Relaxed point defects in Ba4AsTe2Br (I4/mmm)

Each is one defect in a periodic cell, named by the atoms that it adds and removes. Nearby atoms may have rearranged, and its site needn't be the most stable one. Unless it was free, the lattice is the bulk crystal's, which may come from another functional.

One As vacancy (As7Ba32Br8Te16, net moment 0.9 μB), relaxed in r2SCAN+rVV10:
63
Lattice="-13.6944 0 0 -13.6944 -13.6944 0 6.8472 6.8472 13.9258" pbc="T T T"
Br -17.098 -10.29 0
Br -10.29 -10.29 0
Ba -20.542 -10.225 0
Ba -13.694 -10.025 0
Ba -17.164 -6.847 0
As -13.694 -6.847 0
Ba -10.225 -6.847 0
As -6.847 -6.847 0
Ba -13.694 -3.669 0
Ba -6.847 -3.469 0
Br -10.29 -3.404 0
Br -3.404 -3.404 0
Ba -10.025 0 0
As -6.847 0 0
Ba -3.669 0 0
Ba -6.847 -6.847 3.209
Ba -13.694 -6.847 3.26
Ba -6.847 0 3.26
Te -13.694 -10.299 3.436
Te -13.694 -3.396 3.436
Te -10.299 0 3.436
Te -3.396 0 3.436
Te -20.542 -10.276 3.48
Te -17.113 -6.847 3.48
Te -10.276 -6.847 3.48
Te -6.847 -3.419 3.48
Ba 0 0 3.459
Ba -17.127 -10.262 3.762
Ba -10.262 -10.262 3.762
Ba -10.262 -3.432 3.762
Ba -3.432 -3.432 3.762
Br 0 0 6.893
Ba -13.694 -10.26 6.964
Ba -17.107 -6.847 6.962
Br -13.694 -6.847 6.963
Ba -10.282 -6.847 6.962
Br -6.847 -6.847 7.033
Ba -13.694 -3.434 6.964
As -10.271 -3.424 6.963
Ba -6.847 -3.413 6.962
As -3.424 -3.424 6.963
Ba -10.26 0 6.964
Br -6.847 0 6.963
Ba -3.434 0 6.964
Ba -6.847 3.413 6.962
As -3.424 3.424 6.963
As 3.424 3.424 6.963
Ba -10.279 -3.415 10.164
Ba -3.415 -3.415 10.164
Ba -3.415 3.415 10.164
Ba 3.415 3.415 10.164
Te -13.694 -3.428 10.446
Te -10.266 0 10.446
Te -3.428 0 10.446
Te 0 3.428 10.446
Te -17.146 -6.847 10.49
Te -10.243 -6.847 10.49
Ba -6.847 -6.847 10.466
Te -6.847 -3.452 10.49
Te -6.847 3.452 10.49
Ba -13.694 -6.847 10.666
Ba -6.847 0 10.666
Ba 0 0 10.716
